Relaxed structures from a DFT study of these cases:
- a 2-atom Zn cluster on W(110)
- a single Zn adatom on W(110)
- a 3-atom Zn cluster on W(110)
- a 4-atom Zn cluster on W(110)
- a 5-atom Zn cluster on W(110)
- a 6-atom Zn cluster on W(110)

They can include metastable forms and reference structures, such as a clean host or a free molecule. Learned potentials proposed many of the starting structures, and made any amorphous part.

A slab (W96Zn5), relaxed in PBEsol with the first 48 atoms held:
101
Lattice="10.9275 -7.7269 0 7.285 10.3025 0 0 0 25.1433" pbc="T T F"
W 7.285 -5.151 1.995
W 10.017 -5.151 1.995
W 3.643 -2.575 1.995
W 6.375 -2.575 1.995
W 9.106 -2.575 1.995
W 11.838 -2.575 1.995
W 0 0 1.995
W 2.732 0 1.995
W 5.464 0 1.995
W 8.195 0 1.995
W 10.927 0 1.995
W 13.659 0 1.995
W 1.821 2.575 1.995
W 4.553 2.575 1.995
W 7.285 2.575 1.995
W 10.017 2.575 1.995
W 12.749 2.575 1.995
W 15.481 2.575 1.995
W 3.643 5.151 1.995
W 6.375 5.151 1.995
W 9.106 5.151 1.995
W 11.838 5.151 1.995
W 5.464 7.727 1.995
W 8.195 7.727 1.995
W 9.106 -6.439 4.227
W 5.464 -3.863 4.227
W 8.195 -3.863 4.227
W 10.927 -3.863 4.227
W 1.821 -1.288 4.227
W 4.553 -1.288 4.227
W 7.285 -1.288 4.227
W 10.017 -1.288 4.227
W 12.749 -1.288 4.227
W 0.911 1.288 4.227
W 3.643 1.288 4.227
W 6.375 1.288 4.227
W 9.106 1.288 4.227
W 11.838 1.288 4.227
W 14.57 1.288 4.227
W 2.732 3.863 4.227
W 5.464 3.863 4.227
W 8.195 3.863 4.227
W 10.927 3.863 4.227
W 13.659 3.863 4.227
W 4.553 6.439 4.227
W 7.285 6.44 4.227
W 10.017 6.44 4.227
W 6.375 9.015 4.227
W 3.651 -2.567 6.445
W 6.386 -2.575 6.443
W 5.458 -0.007 6.438
W 4.543 2.568 6.448
W 9.104 5.162 6.445
W 10.014 -5.153 6.457
W 12.743 -5.146 6.457
W 9.114 -2.578 6.457
W 11.844 -2.571 6.461
W 2.723 0.005 6.457
W 8.196 -0.007 6.454
W 10.925 0.005 6.481
W 13.663 -0.001 6.482
W 7.276 2.564 6.453
W 10.015 2.57 6.454
W 12.75 2.571 6.467
W 15.472 2.572 6.467
W 18.205 2.579 6.459
W 14.572 5.146 6.464
W 3.65 5.151 6.476
W 6.369 5.155 6.464
W 11.843 5.161 6.451
W 5.468 7.721 6.478
W 8.205 7.735 6.458
W 9.102 -6.434 8.615
W 11.826 -6.426 8.616
W 8.215 -3.871 8.619
W 10.929 -3.867 8.614
W 13.645 -3.864 8.618
W 5.513 -3.832 8.627
W 1.809 -1.258 8.613
W 4.551 -1.278 8.595
W 7.295 -1.308 8.604
W 10.023 -1.302 8.625
W 12.759 -1.288 8.622
W 6.334 1.224 8.615
W 3.619 1.294 8.608
W 14.558 1.283 8.623
W 17.296 1.303 8.621
W 8.197 3.863 8.566
W 10.936 3.866 8.6
W 10.075 6.521 8.647
W 9.051 1.224 8.685
W 11.807 1.278 8.674
W 5.418 3.783 8.66
W 13.66 3.879 8.655
W 4.594 6.412 8.691
W 7.351 6.508 8.665
Zn 7.284 2.582 10.633
Zn 6.397 5.124 10.634
Zn 11.639 5.246 10.643
Zn 9.96 2.677 10.664
Zn 9.017 5.223 10.672

A slab (W96Zn5), relaxed in RPBE with the first 48 atoms held:
101
Lattice="11.0765 -7.8323 0 7.3843 10.443 0 0 0 25.4863" pbc="T T F"
W 7.384 -5.222 2.023
W 10.153 -5.222 2.023
W 3.692 -2.61 2.023
W 6.462 -2.61 2.023
W 9.231 -2.61 2.023
W 12 -2.61 2.023
W 0 0 2.023
W 2.769 0 2.023
W 5.538 0 2.023
W 8.307 0 2.023
W 11.076 0 2.023
W 13.846 0 2.023
W 1.846 2.61 2.023
W 4.615 2.61 2.023
W 7.384 2.61 2.023
W 10.153 2.61 2.023
W 12.923 2.61 2.023
W 15.692 2.61 2.023
W 3.693 5.222 2.023
W 6.462 5.222 2.023
W 9.231 5.222 2.023
W 12 5.222 2.023
W 5.538 7.832 2.023
W 8.307 7.832 2.023
W 9.231 -6.527 4.284
W 5.538 -3.916 4.284
W 8.307 -3.916 4.284
W 11.076 -3.916 4.284
W 1.846 -1.306 4.284
W 4.615 -1.306 4.284
W 7.384 -1.306 4.284
W 10.153 -1.306 4.284
W 12.923 -1.306 4.284
W 0.923 1.306 4.284
W 3.692 1.306 4.284
W 6.462 1.306 4.284
W 9.231 1.306 4.284
W 12 1.306 4.284
W 14.769 1.306 4.284
W 2.769 3.916 4.284
W 5.538 3.916 4.284
W 8.307 3.916 4.284
W 11.076 3.916 4.284
W 13.846 3.916 4.284
W 4.615 6.527 4.284
W 7.384 6.527 4.284
W 10.153 6.527 4.284
W 6.462 9.138 4.284
W 10.153 -5.221 6.549
W 12.918 -5.216 6.549
W 3.701 -2.598 6.52
W 6.469 -2.616 6.547
W 9.237 -2.613 6.55
W 2.761 0.006 6.547
W 5.529 -0.012 6.52
W 8.307 -0.011 6.541
W 4.605 2.607 6.541
W 7.378 2.602 6.541
W 18.454 2.614 6.549
W 9.236 5.231 6.541
W 12.009 5.225 6.541
W 14.773 5.216 6.549
W 8.307 7.843 6.541
W 12.004 -2.604 6.554
W 11.07 0.011 6.573
W 13.845 0 6.576
W 10.156 2.609 6.566
W 12.91 2.613 6.573
W 15.687 2.604 6.554
W 3.704 5.22 6.573
W 6.458 5.224 6.566
W 5.544 7.822 6.573
W 9.23 -6.528 8.728
W 11.992 -6.522 8.732
W 5.564 -3.918 8.73
W 8.315 -3.921 8.732
W 11.077 -3.915 8.728
W 13.838 -3.914 8.738
W 1.835 -1.282 8.73
W 4.615 -1.305 8.703
W 7.395 -1.329 8.73
W 10.158 -1.311 8.738
W 12.93 -1.294 8.738
W 6.409 1.231 8.694
W 3.667 1.308 8.73
W 14.761 1.294 8.738
W 17.534 1.312 8.738
W 8.307 3.916 8.68
W 13.853 3.914 8.738
W 10.206 6.601 8.694
W 9.17 1.254 8.809
W 11.961 1.332 8.807
W 5.509 3.842 8.808
W 11.105 3.99 8.808
W 4.654 6.5 8.807
W 7.444 6.579 8.808
Zn 7.284 2.465 10.835
Zn 9.334 5.366 10.835
Zn 10.056 2.68 10.897
Zn 6.563 5.15 10.896
Zn 8.31 3.916 12.667

A slab (W96Zn5), relaxed in PBEsol with the first 48 atoms held:
101
Lattice="10.9275 -7.7269 0 7.285 10.3025 0 0 0 25.1433" pbc="T T F"
W 7.285 -5.151 1.995
W 10.017 -5.151 1.995
W 3.643 -2.575 1.995
W 6.375 -2.575 1.995
W 9.106 -2.575 1.995
W 11.838 -2.575 1.995
W 0 0 1.995
W 2.732 0 1.995
W 5.464 0 1.995
W 8.195 0 1.995
W 10.927 0 1.995
W 13.659 0 1.995
W 1.821 2.575 1.995
W 4.553 2.575 1.995
W 7.285 2.575 1.995
W 10.017 2.575 1.995
W 12.749 2.575 1.995
W 15.481 2.575 1.995
W 3.643 5.151 1.995
W 6.375 5.151 1.995
W 9.106 5.151 1.995
W 11.838 5.151 1.995
W 5.464 7.727 1.995
W 8.195 7.727 1.995
W 9.106 -6.439 4.227
W 5.464 -3.863 4.227
W 8.195 -3.863 4.227
W 10.927 -3.863 4.227
W 1.821 -1.288 4.227
W 4.553 -1.288 4.227
W 7.285 -1.288 4.227
W 10.017 -1.288 4.227
W 12.749 -1.288 4.227
W 0.911 1.288 4.227
W 3.643 1.288 4.227
W 6.375 1.288 4.227
W 9.106 1.288 4.227
W 11.838 1.288 4.227
W 14.57 1.288 4.227
W 2.732 3.863 4.227
W 5.464 3.863 4.227
W 8.195 3.863 4.227
W 10.927 3.863 4.227
W 13.659 3.863 4.227
W 4.553 6.439 4.227
W 7.285 6.44 4.227
W 10.017 6.44 4.227
W 6.375 9.015 4.227
W 3.652 -2.562 6.427
W 5.454 -0.013 6.427
W 8.196 -0.012 6.449
W 4.542 2.572 6.449
W 7.277 2.564 6.446
W 9.114 5.163 6.446
W 11.849 5.155 6.449
W 8.195 7.739 6.449
W 10.017 -5.151 6.457
W 12.744 -5.145 6.458
W 6.383 -2.582 6.456
W 9.113 -2.578 6.458
W 11.843 -2.568 6.462
W 2.723 0.006 6.456
W 10.923 0.011 6.482
W 13.659 0 6.485
W 10.02 2.573 6.475
W 12.737 2.577 6.482
W 15.476 2.569 6.462
W 18.205 2.578 6.458
W 14.574 5.146 6.457
W 3.654 5.15 6.482
W 6.371 5.154 6.475
W 5.468 7.716 6.482
W 8.195 3.864 8.547
W 11.83 -6.433 8.615
W 5.492 -3.866 8.613
W 8.204 -3.869 8.614
W 10.929 -3.861 8.61
W 13.653 -3.861 8.621
W 1.809 -1.262 8.613
W 4.553 -1.288 8.586
W 7.297 -1.313 8.613
W 10.022 -1.293 8.621
W 12.758 -1.275 8.621
W 6.318 1.209 8.573
W 3.614 1.291 8.613
W 14.561 1.275 8.621
W 17.297 1.293 8.621
W 13.666 3.861 8.621
W 16.39 3.862 8.61
W 10.073 6.519 8.573
W 9.044 1.235 8.69
W 11.796 1.318 8.692
W 5.434 3.787 8.69
W 10.957 3.94 8.69
W 4.595 6.409 8.691
W 7.347 6.492 8.69
Zn 7.2 2.451 10.634
Zn 9.196 5.273 10.634
Zn 9.866 2.682 10.709
Zn 6.53 5.041 10.709
Zn 8.199 3.861 12.38

A slab (W96Zn6), relaxed in r2SCAN+rVV10 with the first 48 atoms held:
102
Lattice="10.9521 -7.7443 0 7.3014 10.3257 0 0 0 25.2" pbc="T T F"
W 7.301 -5.163 2
W 10.039 -5.163 2
W 3.651 -2.581 2
W 6.389 -2.581 2
W 9.127 -2.581 2
W 11.865 -2.581 2
W 0 0 2
W 2.738 0 2
W 5.476 0 2
W 8.214 0 2
W 10.952 0 2
W 13.69 0 2
W 1.825 2.581 2
W 4.563 2.581 2
W 7.301 2.581 2
W 10.039 2.581 2
W 12.778 2.581 2
W 15.516 2.581 2
W 3.651 5.163 2
W 6.389 5.163 2
W 9.127 5.163 2
W 11.865 5.163 2
W 5.476 7.744 2
W 8.214 7.744 2
W 9.127 -6.454 4.236
W 5.476 -3.872 4.236
W 8.214 -3.872 4.236
W 10.952 -3.872 4.236
W 1.825 -1.291 4.236
W 4.563 -1.291 4.236
W 7.301 -1.291 4.236
W 10.039 -1.291 4.236
W 12.778 -1.291 4.236
W 0.913 1.291 4.236
W 3.651 1.291 4.236
W 6.389 1.291 4.236
W 9.127 1.291 4.236
W 11.865 1.291 4.236
W 14.603 1.291 4.236
W 2.738 3.872 4.236
W 5.476 3.872 4.236
W 8.214 3.872 4.236
W 10.952 3.872 4.236
W 13.69 3.872 4.236
W 4.563 6.454 4.236
W 7.301 6.454 4.236
W 10.039 6.454 4.236
W 6.389 9.035 4.236
W 10.031 -5.161 6.478
W 12.765 -5.162 6.465
W 3.658 -2.571 6.469
W 6.391 -2.586 6.483
W 9.127 -2.581 6.476
W 11.863 -2.577 6.482
W 0.005 0.005 6.481
W 2.745 0.008 6.465
W 5.489 0 6.464
W 8.222 -0.002 6.477
W 10.961 0.001 6.484
W 13.69 0.004 6.482
W 16.428 0.006 6.47
W 4.556 2.574 6.465
W 7.297 2.577 6.481
W 10.036 2.585 6.5
W 12.777 2.582 6.495
W 15.519 2.578 6.5
W 3.643 5.152 6.469
W 6.39 5.151 6.463
W 9.127 5.157 6.47
W 11.865 5.159 6.482
W 14.593 5.162 6.484
W 8.212 7.756 6.464
W 11.851 -6.419 8.634
W 8.206 -3.866 8.639
W 10.047 -1.297 8.64
W 15.507 -1.288 8.624
W 3.651 1.291 8.625
W 6.402 1.255 8.634
W 11.882 1.285 8.646
W 13.672 3.879 8.646
W 7.301 6.454 8.592
W 10.047 6.451 8.624
W 9.121 -6.439 8.654
W 5.476 -3.856 8.682
W 10.932 -3.86 8.65
W 13.636 -3.901 8.653
W 4.617 -1.262 8.653
W 7.322 -1.303 8.65
W 12.777 -1.306 8.682
W 1.876 -1.211 8.676
W 9.132 1.276 8.654
W 14.635 1.302 8.7
W 5.426 3.793 8.676
W 8.154 3.81 8.712
W 10.92 3.862 8.7
W 6.449 9.097 8.712
Zn 3.864 5.073 10.661
Zn 6.478 5.103 10.697
Zn 9.088 5.263 10.685
Zn 5.518 7.64 10.686
Zn 8.13 7.799 10.697
Zn 10.743 7.832 10.66

A slab (W96Zn6), relaxed in r2SCAN+rVV10 with the first 48 atoms held:
102
Lattice="10.9521 -7.7443 0 7.3014 10.3257 0 0 0 25.2" pbc="T T F"
W 7.301 -5.163 2
W 10.039 -5.163 2
W 3.651 -2.581 2
W 6.389 -2.581 2
W 9.127 -2.581 2
W 11.865 -2.581 2
W 0 0 2
W 2.738 0 2
W 5.476 0 2
W 8.214 0 2
W 10.952 0 2
W 13.69 0 2
W 1.825 2.581 2
W 4.563 2.581 2
W 7.301 2.581 2
W 10.039 2.581 2
W 12.778 2.581 2
W 15.516 2.581 2
W 3.651 5.163 2
W 6.389 5.163 2
W 9.127 5.163 2
W 11.865 5.163 2
W 5.476 7.744 2
W 8.214 7.744 2
W 9.127 -6.454 4.236
W 5.476 -3.872 4.236
W 8.214 -3.872 4.236
W 10.952 -3.872 4.236
W 1.825 -1.291 4.236
W 4.563 -1.291 4.236
W 7.301 -1.291 4.236
W 10.039 -1.291 4.236
W 12.778 -1.291 4.236
W 0.913 1.291 4.236
W 3.651 1.291 4.236
W 6.389 1.291 4.236
W 9.127 1.291 4.236
W 11.865 1.291 4.236
W 14.603 1.291 4.236
W 2.738 3.872 4.236
W 5.476 3.872 4.236
W 8.214 3.872 4.236
W 10.952 3.872 4.236
W 13.69 3.872 4.236
W 4.563 6.454 4.236
W 7.301 6.454 4.236
W 10.039 6.454 4.236
W 6.389 9.035 4.236
W 10.949 -7.743 6.489
W 10.038 -5.169 6.485
W 12.771 -5.163 6.483
W 3.662 -2.58 6.466
W 6.394 -2.57 6.476
W 9.133 -2.586 6.478
W 11.867 -2.583 6.476
W 14.601 -2.575 6.483
W 2.742 0.005 6.475
W 5.481 0.009 6.467
W 8.223 -0.007 6.476
W 10.958 -0.004 6.478
W 13.696 0.004 6.485
W 16.426 0.003 6.489
W 4.556 2.587 6.456
W 7.295 2.573 6.467
W 10.031 2.572 6.476
W 12.773 2.588 6.495
W 15.509 2.586 6.494
W 6.385 5.158 6.475
W 9.129 5.152 6.466
W 11.871 5.159 6.478
W 14.595 5.165 6.495
W 8.216 7.743 6.463
W 8.227 -3.875 8.647
W 10.954 -3.873 8.64
W 7.335 -1.296 8.637
W 10.057 -1.303 8.644
W 12.779 -1.292 8.64
W 6.399 1.283 8.627
W 9.143 1.261 8.637
W 11.872 1.279 8.647
W 14.607 1.296 8.645
W 16.425 3.867 8.645
W 10.038 6.454 8.593
W 13.668 -3.856 8.652
W 5.519 -3.788 8.693
W 1.814 -1.284 8.651
W 4.618 -1.214 8.678
W 0.926 1.295 8.691
W 17.331 1.298 8.679
W 3.665 1.353 8.651
W 5.423 3.837 8.651
W 8.161 3.795 8.678
W 10.888 3.803 8.692
W 13.645 3.904 8.72
W 4.564 6.44 8.691
W 7.291 6.462 8.651
Zn 3.746 -2.649 10.697
Zn 2.897 -0.167 10.668
Zn 6.602 5.068 10.668
Zn 9.223 5.095 10.697
Zn 11.843 5.178 10.656
Zn 8.356 7.644 10.714

A slab (W96Zn6), relaxed in r2SCAN+rVV10 with the first 48 atoms held:
102
Lattice="10.9521 -7.7443 0 7.3014 10.3257 0 0 0 25.2" pbc="T T F"
W 7.301 -5.163 2
W 10.039 -5.163 2
W 3.651 -2.581 2
W 6.389 -2.581 2
W 9.127 -2.581 2
W 11.865 -2.581 2
W 0 0 2
W 2.738 0 2
W 5.476 0 2
W 8.214 0 2
W 10.952 0 2
W 13.69 0 2
W 1.825 2.581 2
W 4.563 2.581 2
W 7.301 2.581 2
W 10.039 2.581 2
W 12.778 2.581 2
W 15.516 2.581 2
W 3.651 5.163 2
W 6.389 5.163 2
W 9.127 5.163 2
W 11.865 5.163 2
W 5.476 7.744 2
W 8.214 7.744 2
W 9.127 -6.454 4.236
W 5.476 -3.872 4.236
W 8.214 -3.872 4.236
W 10.952 -3.872 4.236
W 1.825 -1.291 4.236
W 4.563 -1.291 4.236
W 7.301 -1.291 4.236
W 10.039 -1.291 4.236
W 12.778 -1.291 4.236
W 0.913 1.291 4.236
W 3.651 1.291 4.236
W 6.389 1.291 4.236
W 9.127 1.291 4.236
W 11.865 1.291 4.236
W 14.603 1.291 4.236
W 2.738 3.872 4.236
W 5.476 3.872 4.236
W 8.214 3.872 4.236
W 10.952 3.872 4.236
W 13.69 3.872 4.236
W 4.563 6.454 4.236
W 7.301 6.454 4.236
W 10.039 6.454 4.236
W 6.389 9.035 4.236
W 6.395 -2.566 6.447
W 8.203 -0.011 6.447
W 7.313 -5.156 6.471
W 10.051 -5.16 6.462
W 3.647 -2.569 6.47
W 9.134 -2.585 6.475
W 11.872 -2.584 6.475
W 2.73 0.001 6.477
W 5.467 0.007 6.473
W 10.949 -0.015 6.465
W 13.682 0.003 6.489
W 1.829 2.581 6.473
W 4.562 2.584 6.475
W 7.292 2.58 6.467
W 10.034 2.574 6.465
W 12.78 2.577 6.486
W 15.505 2.584 6.5
W 3.657 5.164 6.478
W 6.403 5.161 6.502
W 9.123 5.166 6.496
W 11.873 5.169 6.47
W 5.478 7.743 6.507
W 8.212 7.737 6.509
W 7.299 10.319 6.482
W 9.171 -6.41 8.636
W 8.234 -3.86 8.647
W 10.956 -3.883 8.633
W 5.528 -3.781 8.596
W 4.547 -1.266 8.643
W 7.295 -1.287 8.614
W 10.052 -1.315 8.64
W 12.777 -1.309 8.639
W 9.068 1.214 8.599
W 0.922 1.286 8.64
W 3.647 1.296 8.64
W 6.366 1.295 8.639
W 2.741 3.868 8.635
W 5.475 3.871 8.645
W 10.971 3.865 8.584
W 4.575 6.444 8.649
W 9.108 9.04 8.648
W 11.79 1.228 8.7
W 14.526 1.239 8.696
W 17.31 1.295 8.703
W 8.195 3.793 8.721
W 13.723 3.986 8.742
W 7.34 6.427 8.724
W 10.102 6.508 8.718
Zn 15.329 2.739 10.648
Zn 10.008 2.436 10.659
Zn 12.661 2.659 10.747
Zn 9.302 5.037 10.734
Zn 11.939 5.29 10.657
Zn 10.983 3.852 12.406

A slab (W96Zn6), relaxed in RPBE with the first 48 atoms held:
102
Lattice="11.0765 -7.8323 0 7.3843 10.443 0 0 0 25.4863" pbc="T T F"
W 7.384 -5.222 2.023
W 10.153 -5.222 2.023
W 3.692 -2.61 2.023
W 6.462 -2.61 2.023
W 9.231 -2.61 2.023
W 12 -2.61 2.023
W 0 0 2.023
W 2.769 0 2.023
W 5.538 0 2.023
W 8.307 0 2.023
W 11.076 0 2.023
W 13.846 0 2.023
W 1.846 2.61 2.023
W 4.615 2.61 2.023
W 7.384 2.61 2.023
W 10.153 2.61 2.023
W 12.923 2.61 2.023
W 15.692 2.61 2.023
W 3.693 5.222 2.023
W 6.462 5.222 2.023
W 9.231 5.222 2.023
W 12 5.222 2.023
W 5.538 7.832 2.023
W 8.307 7.832 2.023
W 9.231 -6.527 4.284
W 5.538 -3.916 4.284
W 8.307 -3.916 4.284
W 11.076 -3.916 4.284
W 1.846 -1.306 4.284
W 4.615 -1.306 4.284
W 7.384 -1.306 4.284
W 10.153 -1.306 4.284
W 12.923 -1.306 4.284
W 0.923 1.306 4.284
W 3.692 1.306 4.284
W 6.462 1.306 4.284
W 9.231 1.306 4.284
W 12 1.306 4.284
W 14.769 1.306 4.284
W 2.769 3.916 4.284
W 5.538 3.916 4.284
W 8.307 3.916 4.284
W 11.076 3.916 4.284
W 13.846 3.916 4.284
W 4.615 6.527 4.284
W 7.384 6.527 4.284
W 10.153 6.527 4.284
W 6.462 9.138 4.284
W 3.702 -2.61 6.541
W 6.464 -2.599 6.55
W 12.001 -2.612 6.548
W 2.774 0.005 6.549
W 5.543 0.008 6.54
W 8.316 -0.006 6.549
W 4.609 2.615 6.528
W 7.378 2.604 6.54
W 10.144 2.604 6.55
W 6.458 5.215 6.549
W 9.233 5.212 6.541
W 8.309 7.831 6.537
W 10.152 -5.228 6.556
W 12.916 -5.222 6.554
W 9.236 -2.615 6.55
W 14.767 -2.605 6.555
W 11.083 -0.003 6.55
W 13.852 0.003 6.557
W 16.613 0.004 6.56
W 12.918 2.616 6.565
W 15.684 2.616 6.566
W 18.457 2.612 6.56
W 12.006 5.217 6.553
W 14.762 5.224 6.565
W 8.323 -3.916 8.735
W 11.08 -3.916 8.731
W 13.826 -3.902 8.739
W 1.831 -1.295 8.745
W 7.417 -1.309 8.729
W 10.17 -1.317 8.735
W 12.924 -1.309 8.731
W 6.473 1.297 8.718
W 9.245 1.276 8.729
W 12.004 1.291 8.735
W 14.769 1.308 8.736
W 3.706 1.361 8.743
W 5.491 3.885 8.743
W 16.612 3.915 8.736
W 7.369 6.537 8.745
W 10.149 6.53 8.692
W 5.581 -3.843 8.785
W 4.666 -1.237 8.773
W 0.935 1.312 8.776
W 17.524 1.315 8.767
W 8.259 3.845 8.773
W 11.021 3.852 8.784
W 13.813 3.939 8.807
W 4.613 6.514 8.776
Zn 2.968 -0.192 10.84
Zn 6.71 5.098 10.84
Zn 12.117 5.14 10.846
Zn 3.896 -2.74 10.877
Zn 9.421 5.072 10.877
Zn 8.462 7.723 10.882

A slab (W96Zn6), relaxed in PBEsol with the first 48 atoms held:
102
Lattice="10.9275 -7.7269 0 7.285 10.3025 0 0 0 25.1433" pbc="T T F"
W 7.285 -5.151 1.995
W 10.017 -5.151 1.995
W 3.643 -2.575 1.995
W 6.375 -2.575 1.995
W 9.106 -2.575 1.995
W 11.838 -2.575 1.995
W 0 0 1.995
W 2.732 0 1.995
W 5.464 0 1.995
W 8.195 0 1.995
W 10.927 0 1.995
W 13.659 0 1.995
W 1.821 2.575 1.995
W 4.553 2.575 1.995
W 7.285 2.575 1.995
W 10.017 2.575 1.995
W 12.749 2.575 1.995
W 15.481 2.575 1.995
W 3.643 5.151 1.995
W 6.375 5.151 1.995
W 9.106 5.151 1.995
W 11.838 5.151 1.995
W 5.464 7.727 1.995
W 8.195 7.727 1.995
W 9.106 -6.439 4.227
W 5.464 -3.863 4.227
W 8.195 -3.863 4.227
W 10.927 -3.863 4.227
W 1.821 -1.288 4.227
W 4.553 -1.288 4.227
W 7.285 -1.288 4.227
W 10.017 -1.288 4.227
W 12.749 -1.288 4.227
W 0.911 1.288 4.227
W 3.643 1.288 4.227
W 6.375 1.288 4.227
W 9.106 1.288 4.227
W 11.838 1.288 4.227
W 14.57 1.288 4.227
W 2.732 3.863 4.227
W 5.464 3.863 4.227
W 8.195 3.863 4.227
W 10.927 3.863 4.227
W 13.659 3.863 4.227
W 4.553 6.439 4.227
W 7.285 6.44 4.227
W 10.017 6.44 4.227
W 6.375 9.015 4.227
W 3.654 -2.572 6.446
W 5.47 0.01 6.447
W 4.546 2.581 6.434
W 7.277 2.567 6.447
W 9.107 5.139 6.446
W 8.198 7.725 6.442
W 10.016 -5.159 6.467
W 12.742 -5.152 6.464
W 6.379 -2.563 6.456
W 9.111 -2.581 6.459
W 11.84 -2.577 6.457
W 14.569 -2.569 6.464
W 2.737 0.006 6.457
W 8.205 -0.007 6.458
W 10.935 -0.003 6.458
W 13.666 0.004 6.467
W 16.389 0.004 6.471
W 10.007 2.567 6.456
W 12.745 2.582 6.477
W 15.473 2.581 6.478
W 18.208 2.577 6.471
W 6.37 5.145 6.457
W 11.844 5.147 6.464
W 14.563 5.153 6.476
W 8.21 -3.862 8.619
W 10.931 -3.865 8.615
W 13.638 -3.848 8.623
W 7.32 -1.291 8.611
W 10.036 -1.301 8.617
W 12.751 -1.29 8.615
W 4.606 -1.215 8.649
W 3.658 1.346 8.625
W 6.386 1.279 8.602
W 9.121 1.256 8.611
W 11.841 1.274 8.619
W 14.571 1.292 8.623
W 5.414 3.829 8.625
W 8.144 3.79 8.649
W 16.388 3.862 8.623
W 10.015 6.44 8.566
W 7.274 6.45 8.621
W 9.092 9.022 8.621
W 5.505 -3.784 8.665
W 0.924 1.292 8.665
W 17.289 1.297 8.654
W 10.866 3.798 8.665
W 13.618 3.893 8.693
W 4.554 6.426 8.664
Zn 2.905 -0.176 10.646
Zn 6.599 5.047 10.646
Zn 11.842 5.149 10.644
Zn 3.756 -2.657 10.679
Zn 9.221 5.071 10.679
Zn 8.345 7.621 10.69

A slab (W96Zn6), relaxed in RPBE with the first 48 atoms held:
102
Lattice="11.0765 -7.8323 0 7.3843 10.443 0 0 0 25.4863" pbc="T T F"
W 7.384 -5.222 2.023
W 10.153 -5.222 2.023
W 3.692 -2.61 2.023
W 6.462 -2.61 2.023
W 9.231 -2.61 2.023
W 12 -2.61 2.023
W 0 0 2.023
W 2.769 0 2.023
W 5.538 0 2.023
W 8.307 0 2.023
W 11.076 0 2.023
W 13.846 0 2.023
W 1.846 2.61 2.023
W 4.615 2.61 2.023
W 7.384 2.61 2.023
W 10.153 2.61 2.023
W 12.923 2.61 2.023
W 15.692 2.61 2.023
W 3.693 5.222 2.023
W 6.462 5.222 2.023
W 9.231 5.222 2.023
W 12 5.222 2.023
W 5.538 7.832 2.023
W 8.307 7.832 2.023
W 9.231 -6.527 4.284
W 5.538 -3.916 4.284
W 8.307 -3.916 4.284
W 11.076 -3.916 4.284
W 1.846 -1.306 4.284
W 4.615 -1.306 4.284
W 7.384 -1.306 4.284
W 10.153 -1.306 4.284
W 12.923 -1.306 4.284
W 0.923 1.306 4.284
W 3.692 1.306 4.284
W 6.462 1.306 4.284
W 9.231 1.306 4.284
W 12 1.306 4.284
W 14.769 1.306 4.284
W 2.769 3.916 4.284
W 5.538 3.916 4.284
W 8.307 3.916 4.284
W 11.076 3.916 4.284
W 13.846 3.916 4.284
W 4.615 6.527 4.284
W 7.384 6.527 4.284
W 10.153 6.527 4.284
W 6.462 9.138 4.284
W 7.393 -5.216 6.547
W 10.166 -5.218 6.532
W 3.691 -2.601 6.543
W 6.468 -2.596 6.517
W 9.236 -2.614 6.546
W 12.007 -2.613 6.549
W 5.529 0.006 6.545
W 8.295 -0.012 6.517
W 11.072 -0.013 6.538
W 1.85 2.61 6.545
W 4.614 2.614 6.549
W 7.377 2.608 6.54
W 10.149 2.605 6.54
W 12.009 5.226 6.547
W 2.762 0 6.551
W 13.835 0.005 6.563
W 12.923 2.609 6.566
W 15.681 2.613 6.575
W 3.699 5.224 6.552
W 6.476 5.22 6.575
W 9.229 5.224 6.573
W 5.541 7.831 6.58
W 8.306 7.825 6.582
W 7.382 10.436 6.555
W 9.274 -6.483 8.73
W 8.324 -3.904 8.735
W 11.082 -3.924 8.722
W 5.588 -3.833 8.698
W 4.602 -1.284 8.734
W 7.378 -1.302 8.703
W 10.164 -1.327 8.73
W 12.921 -1.321 8.732
W 9.174 1.232 8.697
W 0.933 1.303 8.73
W 3.689 1.31 8.732
W 6.44 1.307 8.729
W 2.772 3.913 8.726
W 5.537 3.914 8.736
W 11.093 3.911 8.693
W 4.626 6.517 8.739
W 9.215 9.142 8.74
W 11.925 1.244 8.797
W 14.692 1.256 8.79
W 17.513 1.308 8.793
W 8.285 3.838 8.814
W 13.881 4.023 8.845
W 7.419 6.503 8.816
W 10.216 6.581 8.812
Zn 10.082 2.456 10.829
Zn 15.58 2.734 10.808
Zn 12.066 5.381 10.829
Zn 12.819 2.651 10.91
Zn 9.302 5.168 10.894
Zn 11.057 3.929 12.694
